Relaxed point defects in WSe2 (P63/mmc)

Each is one defect in a periodic cell, named by the atoms that it adds and removes. Nearby atoms may have rearranged, and its site needn't be the most stable one. Unless it was free, the lattice is the bulk crystal's, which may come from another functional.

Se in place of one W atom (Se77W37, charge -1, atomic moments summing to 0.8 μB), loosely relaxed in r2SCAN+rVV10:
114
Lattice="-11.5492 -8.5731 0 -13.1991 5.7154 0 -6.5995 0 -13.1494" pbc="T T T"
Se -16.382 -7.764 -11.578
Se -18.214 -4.592 -11.582
Se -16.452 3.771 -11.55
Se -24.736 -4.784 -11.526
Se -21.453 -4.791 -11.508
Se -14.872 -4.784 -11.519
Se -26.354 -1.933 -11.538
Se -23.091 -1.912 -11.525
Se -16.5 -1.864 -11.536
Se -13.221 -1.928 -11.531
Se -9.942 -1.93 -11.533
Se -19.812 -1.839 -11.546
Se -24.772 0.936 -11.53
Se -14.856 0.941 -11.532
Se -11.588 0.924 -11.534
Se -8.31 0.914 -11.504
Se -21.476 0.967 -11.527
Se -18.163 0.972 -11.524
Se -19.827 3.815 -11.511
W -14.777 -6.729 -9.86
Se -17.511 -6.301 -9.861
W -26.378 -3.83 -9.861
W -23.096 -3.816 -9.862
W -13.218 -3.826 -9.861
W -19.858 -3.7 -9.862
W -16.512 -3.728 -9.861
W -24.741 -0.962 -9.861
W -14.851 -0.953 -9.862
W -11.585 -0.975 -9.861
W -8.315 -0.983 -9.862
W -21.453 -0.925 -9.861
W -18.149 -0.929 -9.862
W -23.142 1.893 -9.861
W -19.82 1.913 -9.861
W -16.487 1.899 -9.861
W -13.221 1.882 -9.862
W -9.951 1.855 -9.862
W -18.087 4.648 -9.861
Se -21.453 -4.791 -8.217
Se -14.872 -4.784 -8.202
Se -11.573 -4.779 -8.192
Se -26.353 -1.933 -8.183
Se -23.09 -1.912 -8.197
Se -16.499 -1.864 -8.187
Se -13.221 -1.928 -8.191
Se -9.942 -1.929 -8.19
Se -19.811 -1.84 -8.178
Se -14.855 0.941 -8.191
Se -11.587 0.925 -8.19
Se -8.308 0.915 -8.221
Se -21.475 0.967 -8.196
Se -18.162 0.972 -8.199
Se -19.827 3.815 -8.211
Se -16.452 3.771 -8.172
Se -13.186 3.789 -8.197
Se -16.382 -7.765 -8.144
Se -18.214 -4.591 -8.142
Se -18.149 -6.668 -4.957
Se -14.848 -6.668 -4.95
Se -23.1 -3.811 -4.953
Se -19.802 -3.811 -4.952
Se -16.499 -3.81 -4.952
Se -13.199 -3.811 -4.951
Se -9.9 -3.81 -4.954
Se -21.45 -0.953 -4.952
Se -18.148 -0.951 -4.951
Se -14.848 -0.952 -4.951
Se -11.549 -0.952 -4.955
Se -8.249 -0.951 -4.961
Se -4.951 -0.951 -4.95
Se -19.799 1.906 -4.954
Se -16.499 1.907 -4.95
Se -13.2 1.907 -4.953
Se -9.899 1.905 -4.961
Se -11.55 -6.669 -4.949
Se -14.85 4.766 -4.949
W -13.202 -7.621 -3.28
W -21.452 -4.765 -3.287
W -18.15 -4.764 -3.289
W -14.851 -4.765 -3.286
W -11.549 -4.764 -3.286
W -8.25 -4.763 -3.289
W -23.1 -1.906 -3.286
W -19.799 -1.905 -3.288
W -16.499 -1.907 -3.287
W -13.199 -1.906 -3.287
W -9.898 -1.905 -3.291
W -6.602 -1.905 -3.288
W -18.149 0.953 -3.286
W -14.85 0.953 -3.286
W -11.55 0.954 -3.29
W -8.251 0.952 -3.293
W -4.95 0.954 -3.285
W -16.499 3.812 -3.284
W -13.203 3.81 -3.286
Se -14.85 -6.668 -1.614
Se -11.549 -6.667 -1.616
Se -23.1 -3.81 -1.622
Se -19.799 -3.81 -1.624
Se -16.5 -3.811 -1.62
Se -13.2 -3.811 -1.622
Se -9.898 -3.808 -1.624
Se -6.6 -3.809 -1.622
Se -21.448 -0.951 -1.623
Se -18.148 -0.952 -1.622
Se -14.849 -0.952 -1.622
Se -11.547 -0.951 -1.625
Se -8.25 -0.95 -1.625
Se -4.951 -0.951 -1.62
Se -16.498 1.906 -1.62
Se -13.198 1.906 -1.621
Se -9.899 1.904 -1.624
Se -6.602 1.905 -1.623
Se -14.85 4.765 -1.613

Se in place of one W atom (Se37W17, charge +2), relaxed in HSE06:
54
Lattice="9.8993 0 0 4.9497 8.5731 0 0 0 13.1494" pbc="T T T"
Se 1.755 0.81 1.602
Se 4.953 0.938 1.608
Se 3.29 3.802 1.626
Se 9.795 3.964 1.608
Se 11.493 6.631 1.595
Se 4.946 6.666 1.642
Se 8.283 6.7 1.566
Se 8.187 0.87 1.68
Se 6.602 3.776 1.681
W 13.096 7.569 3.218
W 6.502 1.842 3.339
W 3.335 1.89 3.282
Se 10.522 2.272 3.293
W 4.933 4.75 3.282
W 11.547 4.796 3.286
W 8.193 4.892 3.285
W 6.678 7.511 3.283
W 9.88 7.616 3.283
Se 8.156 0.941 4.867
Se 3.286 3.812 4.94
Se 6.597 3.808 4.922
Se 4.917 6.687 4.882
Se 1.734 0.793 4.965
Se 4.893 0.93 4.974
Se 9.822 3.988 4.972
Se 8.288 6.695 5
Se 11.537 6.686 4.95
Se 3.295 1.9 8.225
Se 6.596 1.893 8.217
Se 9.89 1.897 8.221
Se 4.943 4.758 8.225
Se 8.245 4.757 8.223
Se 11.543 4.757 8.222
Se 6.591 7.615 8.227
Se 9.894 7.617 8.227
Se 13.195 7.619 8.221
W 1.648 0.957 9.86
W 4.954 0.956 9.861
W 8.246 0.951 9.86
W 3.298 3.809 9.86
W 6.602 3.807 9.855
W 9.901 3.809 9.859
W 4.947 6.673 9.864
W 8.248 6.668 9.86
W 11.554 6.671 9.859
Se 3.292 1.9 11.498
Se 6.598 1.9 11.499
Se 9.889 1.899 11.498
Se 4.944 4.757 11.494
Se 8.242 4.756 11.493
Se 11.544 4.759 11.495
Se 6.594 7.618 11.496
Se 9.895 7.616 11.493
Se 13.188 7.622 11.503

Se in place of one W atom (Se37W17, charge +1, atomic moments summing to 0.9 μB), relaxed in HSE06:
54
Lattice="9.8993 0 0 4.9497 8.5731 0 0 0 13.1494" pbc="T T T"
Se 1.757 0.814 1.605
Se 4.955 0.942 1.608
Se 3.291 3.807 1.632
Se 9.812 3.975 1.609
Se 8.288 6.701 1.576
Se 11.515 6.654 1.605
Se 8.188 0.89 1.668
Se 6.609 3.788 1.677
Se 4.946 6.67 1.653
W 13.116 7.584 3.248
W 6.525 1.846 3.313
W 3.346 1.884 3.283
Se 10.528 2.275 3.293
W 4.937 4.75 3.284
W 11.547 4.809 3.288
W 8.207 4.887 3.288
W 6.677 7.525 3.284
W 9.889 7.622 3.284
Se 8.178 0.933 4.879
Se 3.291 3.809 4.938
Se 6.604 3.804 4.914
Se 4.931 6.684 4.891
Se 1.75 0.804 4.966
Se 4.923 0.937 4.969
Se 9.827 3.989 4.974
Se 8.29 6.699 4.994
Se 11.541 6.685 4.953
Se 3.296 1.903 8.221
Se 6.598 1.899 8.215
Se 9.894 1.901 8.218
Se 4.946 4.761 8.22
Se 8.247 4.76 8.221
Se 11.546 4.76 8.22
Se 6.594 7.618 8.222
Se 9.898 7.62 8.222
Se 13.196 7.621 8.217
W 1.651 0.958 9.859
W 4.954 0.959 9.859
W 8.25 0.954 9.859
W 3.301 3.813 9.859
W 6.602 3.809 9.856
W 9.902 3.811 9.858
W 4.949 6.673 9.86
W 8.252 6.671 9.858
W 11.555 6.672 9.858
Se 3.295 1.903 11.498
Se 6.599 1.902 11.5
Se 9.893 1.903 11.5
Se 4.947 4.76 11.497
Se 8.245 4.76 11.495
Se 11.546 4.761 11.497
Se 6.596 7.62 11.497
Se 9.898 7.619 11.495
Se 13.193 7.621 11.502

Se in place of one W atom (Se37W17), relaxed in HSE06:
54
Lattice="9.8993 0 0 4.9497 8.5731 0 0 0 13.1494" pbc="T T T"
Se 1.742 0.799 1.605
Se 4.935 0.933 1.607
Se 3.271 3.796 1.641
Se 9.809 3.979 1.605
Se 8.275 6.69 1.577
Se 11.523 6.668 1.616
Se 8.181 0.91 1.676
Se 6.589 3.789 1.665
Se 4.925 6.662 1.662
W 3.338 1.858 3.283
W 6.528 1.852 3.283
Se 10.514 2.268 3.286
W 4.924 4.742 3.284
W 11.521 4.813 3.286
W 8.187 4.877 3.286
W 6.66 7.508 3.284
W 9.877 7.614 3.284
W 13.127 7.582 3.283
Se 8.185 0.911 4.884
Se 3.271 3.795 4.927
Se 6.589 3.787 4.903
Se 4.924 6.662 4.906
Se 1.747 0.798 4.962
Se 4.935 0.933 4.959
Se 9.809 3.978 4.97
Se 8.277 6.69 4.992
Se 11.524 6.669 4.952
Se 3.296 1.904 8.218
Se 6.597 1.901 8.214
Se 9.894 1.902 8.215
Se 4.945 4.761 8.218
Se 8.244 4.76 8.219
Se 11.545 4.76 8.218
Se 6.594 7.619 8.22
Se 9.898 7.621 8.219
Se 13.194 7.621 8.213
W 1.649 0.957 9.859
W 4.952 0.959 9.859
W 8.248 0.954 9.858
W 3.3 3.813 9.858
W 6.599 3.809 9.858
W 9.9 3.812 9.858
W 4.946 6.671 9.858
W 8.25 6.671 9.858
W 11.554 6.671 9.858
Se 3.295 1.904 11.5
Se 6.597 1.901 11.504
Se 9.893 1.903 11.502
Se 4.946 4.76 11.499
Se 8.244 4.76 11.497
Se 11.546 4.761 11.499
Se 6.594 7.619 11.498
Se 9.898 7.62 11.498
Se 13.194 7.621 11.503

Se in place of one W atom (Se37W17, charge -1, atomic moments summing to 0.8 μB), relaxed in HSE06:
54
Lattice="9.8993 0 0 4.9497 8.5731 0 0 0 13.1494" pbc="T T T"
Se 1.735 0.818 1.585
Se 4.945 0.934 1.608
Se 3.269 3.795 1.648
Se 9.823 3.963 1.582
Se 8.268 6.687 1.594
Se 11.529 6.676 1.618
Se 8.184 0.912 1.657
Se 6.585 3.789 1.664
Se 4.923 6.659 1.662
W 3.339 1.846 3.283
W 6.532 1.864 3.283
Se 10.51 2.267 3.284
W 4.923 4.742 3.284
W 11.51 4.818 3.285
W 8.199 4.853 3.284
W 6.645 7.529 3.284
W 9.888 7.62 3.284
W 13.138 7.58 3.285
Se 8.186 0.911 4.91
Se 3.27 3.794 4.92
Se 6.585 3.788 4.904
Se 4.923 6.658 4.907
Se 1.738 0.818 4.981
Se 4.945 0.933 4.959
Se 9.822 3.962 4.989
Se 8.269 6.684 4.974
Se 11.529 6.676 4.951
Se 3.295 1.904 8.217
Se 6.596 1.901 8.212
Se 9.892 1.902 8.214
Se 4.944 4.761 8.215
Se 8.243 4.76 8.218
Se 11.544 4.76 8.216
Se 6.592 7.618 8.218
Se 9.896 7.621 8.218
Se 13.193 7.622 8.211
W 1.648 0.956 9.858
W 4.952 0.958 9.86
W 8.247 0.953 9.858
W 3.299 3.812 9.858
W 6.597 3.808 9.858
W 9.899 3.811 9.858
W 4.945 6.67 9.859
W 8.248 6.67 9.858
W 11.553 6.671 9.857
Se 3.294 1.903 11.501
Se 6.597 1.9 11.506
Se 9.892 1.902 11.503
Se 4.944 4.76 11.502
Se 8.242 4.759 11.498
Se 11.545 4.76 11.5
Se 6.592 7.618 11.499
Se 9.897 7.619 11.499
Se 13.193 7.621 11.505

Se in place of one W atom (Se37W17, charge -2), relaxed in HSE06:
54
Lattice="9.8993 0 0 4.9497 8.5731 0 0 0 13.1494" pbc="T T T"
Se 1.731 0.828 1.575
Se 4.966 0.932 1.59
Se 8.187 0.912 1.616
Se 3.268 3.79 1.647
Se 9.828 3.958 1.565
Se 8.267 6.689 1.602
Se 11.542 6.693 1.605
Se 6.586 3.792 1.654
Se 4.929 6.651 1.652
W 3.358 1.824 3.275
W 6.533 1.875 3.274
Se 10.511 2.277 3.276
W 4.927 4.74 3.275
W 8.207 4.839 3.273
W 11.5 4.836 3.275
W 6.633 7.541 3.277
W 9.903 7.629 3.275
W 13.157 7.571 3.277
Se 8.188 0.909 4.937
Se 3.267 3.79 4.903
Se 6.588 3.792 4.894
Se 4.928 6.65 4.901
Se 8.269 6.685 4.949
Se 11.541 6.691 4.947
Se 1.732 0.828 4.973
Se 4.968 0.932 4.959
Se 9.827 3.96 4.987
Se 3.289 1.897 8.202
Se 6.592 1.894 8.195
Se 9.886 1.897 8.197
Se 4.937 4.754 8.198
Se 8.235 4.753 8.204
Se 11.539 4.755 8.202
Se 6.584 7.612 8.204
Se 9.889 7.615 8.203
Se 13.188 7.617 8.193
W 8.241 0.948 9.845
W 1.641 0.95 9.844
W 4.947 0.951 9.846
W 3.294 3.807 9.845
W 6.588 3.801 9.844
W 9.892 3.805 9.845
W 4.936 6.663 9.845
W 8.242 6.665 9.845
W 11.547 6.667 9.844
Se 3.288 1.897 11.489
Se 6.593 1.893 11.497
Se 9.886 1.896 11.492
Se 4.937 4.753 11.492
Se 8.235 4.753 11.485
Se 11.539 4.755 11.487
Se 6.585 7.612 11.487
Se 9.89 7.612 11.486
Se 13.187 7.617 11.494

One W vacancy (Se36W17, charge -2), relaxed in r2SCAN+rVV10:
53
Lattice="9.8993 0 0 4.9497 8.5731 0 0 0 13.1494" pbc="T T T"
Se 8.197 0.913 1.475
Se 4.964 0.943 1.616
Se 6.595 3.811 1.639
Se 4.948 6.635 1.622
Se 8.277 6.686 1.589
Se 11.542 6.689 1.616
Se 1.646 0.883 1.693
Se 3.186 3.749 1.706
Se 9.843 3.841 1.72
W 13.214 7.619 3.241
W 3.305 1.77 3.315
W 6.616 1.893 3.25
W 4.917 4.734 3.293
W 11.437 4.843 3.326
W 8.195 4.862 3.3
W 6.634 7.515 3.283
W 9.908 7.632 3.297
Se 8.503 1.086 4.657
Se 3.215 3.761 4.916
Se 6.605 3.789 4.939
Se 4.934 6.665 4.939
Se 1.702 0.89 4.975
Se 5.017 0.954 4.959
Se 9.875 3.935 5.01
Se 8.26 6.695 5.016
Se 11.588 6.742 4.958
Se 3.296 1.906 8.194
Se 6.603 1.905 8.195
Se 9.897 1.91 8.198
Se 4.942 4.764 8.199
Se 8.247 4.765 8.194
Se 11.545 4.767 8.193
Se 6.595 7.627 8.197
Se 9.9 7.627 8.202
Se 13.197 7.631 8.193
W 1.653 0.959 9.863
W 4.952 0.966 9.864
W 8.253 0.96 9.868
W 3.296 3.813 9.864
W 6.602 3.816 9.86
W 9.901 3.822 9.863
W 4.949 6.678 9.86
W 8.246 6.674 9.861
W 11.557 6.673 9.863
Se 3.295 1.904 11.536
Se 6.6 1.908 11.532
Se 9.9 1.911 11.532
Se 4.944 4.764 11.524
Se 8.247 4.766 11.528
Se 11.545 4.765 11.534
Se 6.596 7.624 11.531
Se 9.898 7.623 11.524
Se 13.198 7.625 11.532

One W vacancy (Se36W17, atomic moments summing to 1.5 μB), relaxed in r2SCAN+rVV10:
53
Lattice="9.8993 0 0 4.9497 8.5731 0 0 0 13.1494" pbc="T T T"
Se 1.647 0.866 1.623
Se 4.958 0.946 1.618
Se 8.307 0.94 1.617
Se 6.632 3.801 1.648
Se 4.944 6.611 1.602
Se 8.277 6.682 1.573
Se 11.529 6.668 1.621
Se 3.215 3.766 1.68
Se 9.849 3.816 1.724
W 3.277 1.819 3.297
W 6.626 1.877 3.278
W 4.933 4.72 3.287
W 11.473 4.806 3.333
W 8.246 4.873 3.308
W 6.619 7.531 3.253
W 9.894 7.631 3.291
W 13.215 7.594 3.254
Se 8.436 1.038 4.773
Se 1.599 0.928 4.871
Se 4.976 0.952 4.946
Se 3.247 3.77 4.933
Se 6.63 3.791 4.937
Se 4.946 6.645 4.931
Se 9.865 3.963 5.022
Se 8.245 6.728 5.006
Se 11.569 6.734 4.959
Se 3.299 1.906 8.192
Se 6.603 1.906 8.193
Se 9.9 1.91 8.194
Se 4.948 4.764 8.197
Se 8.248 4.767 8.195
Se 11.549 4.767 8.192
Se 6.598 7.626 8.196
Se 9.901 7.626 8.199
Se 13.201 7.628 8.194
W 1.655 0.961 9.859
W 4.955 0.964 9.857
W 8.257 0.962 9.859
W 3.301 3.816 9.856
W 6.605 3.816 9.858
W 9.904 3.821 9.856
W 4.954 6.676 9.858
W 8.252 6.675 9.858
W 11.557 6.675 9.857
Se 3.299 1.908 11.522
Se 6.602 1.908 11.522
Se 9.901 1.912 11.521
Se 4.947 4.763 11.518
Se 8.251 4.766 11.52
Se 11.548 4.766 11.521
Se 6.599 7.624 11.521
Se 9.901 7.624 11.516
Se 13.199 7.625 11.521

One W vacancy (Se36W17, charge +2), relaxed in r2SCAN+rVV10:
53
Lattice="9.8993 0 0 4.9497 8.5731 0 0 0 13.1494" pbc="T T T"
Se 8.309 6.648 1.545
Se 1.684 0.81 1.606
Se 4.992 0.939 1.601
Se 6.621 3.802 1.649
Se 4.945 6.634 1.605
Se 11.54 6.684 1.61
Se 8.433 1.028 1.748
Se 3.226 3.771 1.658
Se 9.844 3.8 1.741
W 6.663 7.5 3.244
W 3.295 1.816 3.264
W 6.613 1.899 3.299
W 4.931 4.736 3.284
W 11.473 4.81 3.305
W 8.201 4.882 3.333
W 9.905 7.632 3.286
W 13.207 7.602 3.264
Se 1.572 0.916 4.808
Se 8.431 1.042 4.811
Se 3.229 3.764 4.91
Se 4.949 6.654 4.926
Se 4.959 0.946 4.955
Se 6.595 3.804 4.96
Se 9.814 3.952 4.991
Se 8.257 6.745 5.029
Se 11.557 6.721 4.969
Se 3.292 1.904 8.201
Se 6.594 1.903 8.203
Se 9.893 1.907 8.201
Se 4.942 4.763 8.206
Se 8.243 4.765 8.203
Se 11.538 4.762 8.201
Se 6.592 7.622 8.201
Se 9.893 7.625 8.208
Se 13.196 7.625 8.199
W 1.647 0.959 9.862
W 4.948 0.964 9.865
W 8.252 0.963 9.861
W 3.295 3.816 9.861
W 6.601 3.817 9.859
W 9.896 3.819 9.86
W 4.948 6.679 9.863
W 8.245 6.675 9.861
W 11.551 6.675 9.858
Se 3.286 1.906 11.521
Se 6.597 1.91 11.524
Se 9.892 1.911 11.52
Se 4.94 4.765 11.516
Se 8.241 4.766 11.52
Se 11.539 4.767 11.521
Se 6.593 7.625 11.52
Se 9.894 7.623 11.514
Se 13.189 7.627 11.52

One W vacancy (Se36W17, charge -1, atomic moments summing to 0.7 μB), relaxed in r2SCAN+rVV10:
53
Lattice="9.8993 0 0 4.9497 8.5731 0 0 0 13.1494" pbc="T T T"
Se 1.671 0.868 1.649
Se 4.979 0.939 1.606
Se 6.592 3.8 1.64
Se 4.937 6.626 1.618
Se 8.27 6.692 1.568
Se 11.538 6.69 1.611
Se 8.337 0.975 1.662
Se 3.184 3.75 1.685
Se 9.833 3.876 1.675
W 3.301 1.775 3.286
W 6.602 1.895 3.285
W 4.909 4.725 3.288
W 11.436 4.835 3.311
W 8.186 4.873 3.289
W 6.632 7.5 3.278
W 9.901 7.629 3.29
W 13.208 7.601 3.265
Se 8.436 1.053 4.769
Se 1.656 0.878 4.908
Se 3.201 3.75 4.906
Se 6.595 3.799 4.942
Se 4.932 6.643 4.941
Se 4.981 0.941 4.965
Se 9.855 3.923 4.971
Se 8.262 6.694 5.012
Se 11.565 6.727 4.965
Se 3.294 1.908 8.196
Se 6.599 1.908 8.197
Se 9.897 1.912 8.198
Se 4.941 4.764 8.2
Se 8.245 4.766 8.198
Se 11.543 4.767 8.194
Se 6.593 7.626 8.199
Se 9.897 7.627 8.203
Se 13.196 7.63 8.197
W 1.651 0.961 9.863
W 4.95 0.965 9.863
W 8.253 0.963 9.864
W 3.295 3.815 9.863
W 6.6 3.818 9.862
W 9.9 3.822 9.862
W 4.949 6.676 9.862
W 8.246 6.675 9.862
W 11.554 6.674 9.862
Se 3.294 1.907 11.531
Se 6.599 1.909 11.528
Se 9.898 1.912 11.529
Se 4.941 4.764 11.524
Se 8.245 4.766 11.527
Se 11.543 4.767 11.53
Se 6.594 7.624 11.527
Se 9.898 7.625 11.522
Se 13.196 7.626 11.528

One W vacancy (Se36W17, charge +1, atomic moments summing to 0.8 μB), loosely relaxed in r2SCAN+rVV10:
53
Lattice="9.8993 0 0 4.9497 8.5731 0 0 0 13.1494" pbc="T T T"
Se 8.29 6.678 1.538
Se 1.701 0.83 1.603
Se 5.002 0.941 1.607
Se 6.612 3.796 1.647
Se 4.949 6.634 1.606
Se 11.533 6.677 1.61
Se 8.438 1.011 1.748
Se 3.213 3.768 1.661
Se 9.824 3.827 1.713
W 3.295 1.808 3.258
W 6.613 1.898 3.312
W 4.923 4.732 3.283
W 11.461 4.812 3.312
W 8.196 4.888 3.305
W 6.662 7.495 3.264
W 9.901 7.628 3.285
W 13.207 7.608 3.252
Se 1.587 0.886 4.828
Se 8.41 1.061 4.822
Se 3.22 3.757 4.908
Se 4.94 6.655 4.925
Se 4.949 0.941 4.956
Se 6.596 3.813 4.955
Se 9.831 3.944 4.979
Se 8.27 6.714 5.029
Se 11.564 6.728 4.964
Se 3.298 1.905 8.195
Se 6.602 1.904 8.194
Se 9.899 1.908 8.196
Se 4.945 4.763 8.199
Se 8.248 4.765 8.198
Se 11.546 4.764 8.195
Se 6.597 7.622 8.197
Se 9.901 7.625 8.202
Se 13.201 7.626 8.195
W 1.653 0.961 9.859
W 4.956 0.964 9.858
W 8.256 0.961 9.858
W 3.3 3.815 9.858
W 6.603 3.815 9.856
W 9.904 3.818 9.857
W 4.952 6.676 9.86
W 8.251 6.674 9.858
W 11.557 6.675 9.858
Se 3.297 1.906 11.521
Se 6.603 1.908 11.521
Se 9.898 1.909 11.52
Se 4.946 4.762 11.517
Se 8.247 4.765 11.518
Se 11.546 4.766 11.52
Se 6.598 7.623 11.517
Se 9.901 7.624 11.514
Se 13.197 7.627 11.522

One W vacancy (Se36W17, charge +1, atomic moments summing to 0.7 μB), loosely relaxed in HSE06:
53
Lattice="9.8993 0 0 4.9497 8.5731 0 0 0 13.1494" pbc="T T T"
Se 1.733 0.835 1.591
Se 5.001 0.937 1.629
Se 4.96 6.632 1.621
Se 8.29 6.674 1.563
Se 11.511 6.655 1.629
Se 8.388 0.958 1.746
Se 3.226 3.779 1.678
Se 6.628 3.791 1.68
Se 9.835 3.822 1.735
W 13.183 7.611 3.23
W 3.293 1.819 3.253
W 6.61 1.873 3.326
W 4.925 4.731 3.282
W 11.475 4.808 3.325
W 8.221 4.881 3.308
W 6.666 7.521 3.258
W 9.892 7.623 3.286
Se 1.566 0.904 4.787
Se 8.339 1.032 4.835
Se 4.927 0.933 4.935
Se 3.24 3.762 4.897
Se 6.606 3.818 4.935
Se 4.943 6.667 4.888
Se 11.565 6.737 4.943
Se 9.856 3.982 4.987
Se 8.265 6.72 5.002
Se 3.299 1.907 8.219
Se 6.601 1.906 8.217
Se 9.9 1.908 8.219
Se 4.948 4.765 8.221
Se 8.25 4.766 8.22
Se 11.548 4.765 8.218
Se 6.598 7.624 8.22
Se 9.901 7.625 8.222
Se 13.201 7.625 8.22
W 1.656 0.962 9.86
W 4.957 0.964 9.859
W 8.257 0.962 9.858
W 3.304 3.818 9.858
W 6.606 3.817 9.857
W 9.906 3.819 9.858
W 4.955 6.677 9.861
W 8.255 6.676 9.859
W 11.558 6.676 9.858
Se 3.299 1.908 11.499
Se 6.603 1.908 11.498
Se 9.899 1.91 11.498
Se 4.948 4.764 11.497
Se 8.249 4.765 11.498
Se 11.548 4.766 11.498
Se 6.6 7.623 11.498
Se 9.901 7.624 11.496
Se 13.198 7.626 11.5

One W vacancy (Se36W17, atomic moments summing to 1.5 μB), relaxed in HSE06:
53
Lattice="9.8993 0 0 4.9497 8.5731 0 0 0 13.1494" pbc="T T T"
Se 1.645 0.865 1.645
Se 4.956 0.944 1.637
Se 8.306 0.931 1.642
Se 4.945 6.602 1.62
Se 8.274 6.689 1.594
Se 11.525 6.67 1.639
Se 3.212 3.765 1.703
Se 6.637 3.799 1.67
Se 9.849 3.833 1.742
W 3.278 1.814 3.299
W 6.624 1.868 3.278
W 4.932 4.713 3.287
W 11.475 4.815 3.335
W 8.251 4.877 3.305
W 6.61 7.53 3.254
W 9.892 7.634 3.291
W 13.215 7.585 3.252
Se 8.432 1.033 4.746
Se 1.6 0.926 4.846
Se 4.976 0.949 4.928
Se 3.245 3.768 4.915
Se 6.635 3.789 4.913
Se 4.945 6.636 4.911
Se 11.567 6.74 4.941
Se 9.867 3.982 5.004
Se 8.243 6.732 4.984
Se 3.299 1.907 8.215
Se 6.603 1.907 8.216
Se 9.901 1.91 8.217
Se 4.949 4.764 8.218
Se 8.249 4.767 8.216
Se 11.549 4.767 8.213
Se 6.598 7.626 8.218
Se 9.901 7.626 8.22
Se 13.202 7.627 8.217
W 1.656 0.962 9.859
W 4.956 0.964 9.858
W 8.257 0.963 9.859
W 3.303 3.817 9.856
W 6.607 3.818 9.858
W 9.905 3.821 9.856
W 4.956 6.677 9.858
W 8.253 6.676 9.858
W 11.558 6.675 9.857
Se 3.299 1.909 11.5
Se 6.602 1.908 11.5
Se 9.901 1.912 11.499
Se 4.948 4.763 11.497
Se 8.251 4.766 11.499
Se 11.548 4.766 11.499
Se 6.6 7.624 11.5
Se 9.901 7.625 11.496
Se 13.2 7.625 11.499

One W vacancy (Se36W17, charge -1, atomic moments summing to 2.4 μB), relaxed in HSE06:
53
Lattice="9.8993 0 0 4.9497 8.5731 0 0 0 13.1494" pbc="T T T"
Se 4.971 0.945 1.641
Se 4.942 6.648 1.648
Se 8.269 6.677 1.619
Se 11.547 6.701 1.627
Se 1.652 0.889 1.663
Se 8.351 0.994 1.722
Se 3.224 3.773 1.683
Se 6.599 3.807 1.655
Se 9.867 3.845 1.683
W 3.287 1.819 3.286
W 6.606 1.906 3.284
W 4.919 4.735 3.286
W 8.239 4.815 3.292
W 11.461 4.819 3.291
W 6.63 7.566 3.278
W 9.912 7.627 3.286
W 13.196 7.599 3.283
Se 8.363 0.998 4.836
Se 1.641 0.9 4.887
Se 4.975 0.944 4.929
Se 3.228 3.772 4.892
Se 6.596 3.804 4.919
Se 9.863 3.873 4.922
Se 4.945 6.652 4.917
Se 11.551 6.706 4.946
Se 8.262 6.689 4.953
Se 3.297 1.908 8.215
Se 6.6 1.909 8.217
Se 9.899 1.911 8.217
Se 4.946 4.766 8.219
Se 8.248 4.767 8.215
Se 11.545 4.767 8.214
Se 6.597 7.626 8.217
Se 9.898 7.626 8.22
Se 13.199 7.627 8.217
W 1.654 0.961 9.861
W 4.952 0.965 9.861
W 8.254 0.962 9.861
W 3.299 3.817 9.86
W 6.604 3.818 9.861
W 9.902 3.821 9.86
W 4.953 6.678 9.861
W 8.25 6.675 9.86
W 11.555 6.675 9.86
Se 3.296 1.908 11.506
Se 6.6 1.909 11.505
Se 9.899 1.911 11.504
Se 4.946 4.765 11.501
Se 8.249 4.766 11.505
Se 11.546 4.767 11.506
Se 6.598 7.625 11.505
Se 9.899 7.625 11.5
Se 13.198 7.626 11.504

One W vacancy (Se36W17, charge -2), relaxed in HSE06:
53
Lattice="9.8993 0 0 4.9497 8.5731 0 0 0 13.1494" pbc="T T T"
Se 8.186 0.906 1.495
Se 4.963 0.938 1.634
Se 4.949 6.632 1.643
Se 8.276 6.689 1.609
Se 11.538 6.691 1.635
Se 1.659 0.878 1.713
Se 3.182 3.746 1.729
Se 6.596 3.811 1.662
Se 9.845 3.862 1.735
W 13.208 7.617 3.24
W 3.311 1.765 3.316
W 6.611 1.885 3.25
W 4.912 4.729 3.294
W 8.192 4.865 3.301
W 11.439 4.852 3.326
W 6.631 7.51 3.287
W 9.904 7.63 3.298
Se 8.496 1.083 4.631
Se 5.019 0.95 4.942
Se 3.211 3.758 4.897
Se 6.606 3.787 4.915
Se 4.932 6.662 4.917
Se 11.586 6.746 4.94
Se 1.717 0.881 4.957
Se 9.876 3.953 4.99
Se 8.261 6.695 4.997
Se 3.296 1.906 8.216
Se 6.602 1.906 8.218
Se 9.897 1.91 8.22
Se 4.943 4.764 8.221
Se 8.248 4.766 8.216
Se 11.546 4.767 8.215
Se 6.596 7.627 8.217
Se 9.9 7.627 8.223
Se 13.197 7.63 8.216
W 1.654 0.96 9.863
W 4.953 0.966 9.864
W 8.253 0.96 9.868
W 3.297 3.814 9.863
W 6.604 3.817 9.861
W 9.903 3.822 9.862
W 4.951 6.678 9.86
W 8.248 6.674 9.861
W 11.558 6.674 9.863
Se 3.295 1.905 11.513
Se 6.6 1.908 11.511
Se 9.9 1.911 11.51
Se 4.945 4.764 11.502
Se 8.248 4.766 11.507
Se 11.546 4.765 11.511
Se 6.596 7.625 11.509
Se 9.899 7.623 11.503
Se 13.198 7.625 11.511
